RbAg2H3 (Immm)

RbAg2H3 was derived from CsNa2H3 (Immm; itself a constructed crystal) by replacing Cs by K, then replacing K by Rb, then replacing Na by Ag.

Method
Our DFT code relaxed the cell in r2SCAN, with our DFT code's soft PAW datasets, plane waves to 500 eV, Gaussian smearing of 0.1 eV. That geometry also served for the hybrid HSE06 (our DFT code). A copy was also relaxed with PBEsol (VASP).

Computing times, on virtual CPUs of a shared AMD EPYC server
Method | k-points | One run
r2SCAN (our DFT code) | 10×10×10 | 97 s on 1 CPU
r2SCAN (VASP) | 10×10×10 | not given
PBEsol (VASP) | 10×10×10 | not given
r2SCAN+D4 (our DFT code) | 10×10×10 | 1.8 min on 1 CPU
LMBJ (VASP) | 10×10×10 | not given
HSE06 (our DFT code) | 5×5×5 | 72 s on 1 CPU
DD-PBE0 (our DFT code) | 5×5×5 | 46 s on 1 CPU
One run is the wall time to compute the 6-atom cell from scratch, at fixed geometry with those k-points, plus any analysis of its bands, orbitals and charges, which differs between methods. One run of DD-PBE0 (our DFT code) leaves out the run for its permittivity.

The cell's proportions changed by 22% as it relaxed. A machine-learned potential finds that this structure, once disturbed, distorts and gains at least 46 meV per atom.

Structure
Orthorhombic, Immm (No. 71), with a = 3.326 Å, b = 5.201 Å, c = 10.553 Å
H 2c (0, 0, 1/2), 4j (1/2, 0, 0.2415)
Ag 4i (0, 0, 0.3220)
Rb 2a (0, 0, 0)

Properties
Band gap (eV): r2SCAN gives 1.60, HSE06 gives 2.04, PBEsol gives 0.88
Formation energy (eV/atom): r2SCAN gives 0.059, PBEsol gives 0.062
Volume per atom (Å³): r2SCAN gives 15.21, PBEsol gives 14.39
Harmonic-mean electron mass (m_e): r2SCAN gives 0.238, PBEsol gives 0.153
Harmonic-mean hole mass (m_e): r2SCAN gives 0.49, PBEsol gives 0.32
Highest TO phonon at Γ (cm⁻¹): PBEsol gives 1293

In r2SCAN the gap is indirect; the valence edge is mainly H s and Ag d. LMBJ in the program VASP disagrees on the harmonic-mean electron mass, giving 0.394 m_e. The machine-learned potential PET-MAD-S 1.6 has no result, as it relaxes the crystal to another structure.

Stability
At 0 K, PBEsol finds it unstable, with imaginary vibration at the zone centre (down to 571i cm⁻¹). In r2SCAN it is unstable against its elements.